Relaxed structures: Mg2Al2S2Se3

In Mg2Al2S2Se3, every Mg atom was replaced by Ca, Zn or Cd. Each began in the structure of Mg2Al2S2Se3, and the atoms and the lattice relaxed within its symmetry.

Mg2Al2S2Se3 (P-3m1), relaxed in PBEsol+D3(BJ) (VASP):
{"group": "P-3m1", "cell": {"a": 3.765, "c": 15.324}, "sites": [["Al", "2d", "1/3", "2/3", 0.6718], ["Mg", "2d", "1/3", "2/3", 0.1033], ["S", "2d", "1/3", "2/3", 0.8127], ["Se", "1a", 0, 0, 0], ["Se", "2d", "1/3", "2/3", 0.4005]]}

Ca2Al2S2Se3 (P-3m1), relaxed in rVV10 (our DFT code):
{"group": "P-3m1", "cell": {"a": 4.012, "c": 16.306}, "sites": [["Al", "2d", "1/3", "2/3", 0.6632], ["Ca", "2d", "1/3", "2/3", 0.1097], ["S", "2d", "1/3", "2/3", 0.7967], ["Se", "1a", 0, 0, 0], ["Se", "2d", "1/3", "2/3", 0.4005]]}

Ca2Al2S2Se3 (P-3m1), relaxed in LDA (CP2K):
{"group": "P-3m1", "cell": {"a": 3.922, "c": 16.027}, "sites": [["Al", "2d", "1/3", "2/3", 0.6634], ["Ca", "2d", "1/3", "2/3", 0.109], ["S", "2d", "1/3", "2/3", 0.7975], ["Se", "1a", 0, 0, 0], ["Se", "2d", "1/3", "2/3", 0.4008]]}

Zn2Al2S2Se3 (P-3m1), relaxed in rVV10 (our DFT code):
{"group": "P-3m1", "cell": {"a": 3.828, "c": 15.613}, "sites": [["Al", "2d", "1/3", "2/3", 0.6772], ["S", "2d", "1/3", "2/3", 0.8177], ["Se", "1a", 0, 0, 0], ["Se", "2d", "1/3", "2/3", 0.3944], ["Zn", "2d", "1/3", "2/3", 0.1027]]}

Zn2Al2S2Se3 (P-3m1), relaxed in LDA (CP2K):
{"group": "P-3m1", "cell": {"a": 3.717, "c": 15.294}, "sites": [["Al", "2d", "1/3", "2/3", 0.6798], ["S", "2d", "1/3", "2/3", 0.8213], ["Se", "1a", 0, 0, 0], ["Se", "2d", "1/3", "2/3", 0.3937], ["Zn", "2d", "1/3", "2/3", 0.1013]]}

Cd2Al2S2Se3 (P-3m1), relaxed in rVV10 (our DFT code):
{"group": "P-3m1", "cell": {"a": 3.954, "c": 16.037}, "sites": [["Al", "2d", "1/3", "2/3", 0.6677], ["Cd", "2d", "1/3", "2/3", 0.1074], ["S", "2d", "1/3", "2/3", 0.804], ["Se", "1a", 0, 0, 0], ["Se", "2d", "1/3", "2/3", 0.3985]]}

Cd2Al2S2Se3 (P-3m1), relaxed in PBEsol+D3(BJ) (VASP):
{"group": "P-3m1", "cell": {"a": 3.842, "c": 15.551}, "sites": [["Al", "2d", "1/3", "2/3", 0.6655], ["Cd", "2d", "1/3", "2/3", 0.107], ["S", "2d", "1/3", "2/3", 0.8044], ["Se", "1a", 0, 0, 0], ["Se", "2d", "1/3", "2/3", 0.4031]]}

Cd2Al2S2Se3 (P-3m1), relaxed in LDA (CP2K):
{"group": "P-3m1", "cell": {"a": 3.858, "c": 15.7}, "sites": [["Al", "2d", "1/3", "2/3", 0.6692], ["Cd", "2d", "1/3", "2/3", 0.1059], ["S", "2d", "1/3", "2/3", 0.8066], ["Se", "1a", 0, 0, 0], ["Se", "2d", "1/3", "2/3", 0.3981]]}

Cd2Al2S2Se3 (P-3m1), held on the lattice of Mg2Al2S2Se3, relaxed in HSE06+D3 (VASP):
{"group": "P-3m1", "cell": {"a": 3.803, "c": 15.789}, "sites": [["Al", "2d", "1/3", "2/3", 0.6662], ["Cd", "2d", "1/3", "2/3", 0.1074], ["S", "2d", "1/3", "2/3", 0.8021], ["Se", "1a", 0, 0, 0], ["Se", "2d", "1/3", "2/3", 0.4009]]}

Cd2Al2S2Se3 (P-3m1), held on the lattice of Mg2Al2S2Se3, relaxed in rVV10 (our DFT code):
{"group": "P-3m1", "cell": {"a": 3.865, "c": 15.744}, "sites": [["Al", "2d", "1/3", "2/3", 0.6625], ["Cd", "2d", "1/3", "2/3", 0.109], ["S", "2d", "1/3", "2/3", 0.8002], ["Se", "1a", 0, 0, 0], ["Se", "2d", "1/3", "2/3", 0.4057]]}

Cd2Al2S2Se3 (P-3m1), held on the lattice of Mg2Al2S2Se3, relaxed in r2SCAN+D3(BJ) (our DFT code):
{"group": "P-3m1", "cell": {"a": 3.805, "c": 15.655}, "sites": [["Al", "2d", "1/3", "2/3", 0.6646], ["Cd", "2d", "1/3", "2/3", 0.1075], ["S", "2d", "1/3", "2/3", 0.8017], ["Se", "1a", 0, 0, 0], ["Se", "2d", "1/3", "2/3", 0.4028]]}

Cd2Al2S2Se3 (P-3m1), held on the lattice of Mg2Al2S2Se3, relaxed in LDA (CP2K):
{"group": "P-3m1", "cell": {"a": 3.794, "c": 15.5}, "sites": [["Al", "2d", "1/3", "2/3", 0.6647], ["Cd", "2d", "1/3", "2/3", 0.1074], ["S", "2d", "1/3", "2/3", 0.8031], ["Se", "1a", 0, 0, 0], ["Se", "2d", "1/3", "2/3", 0.4044]]}
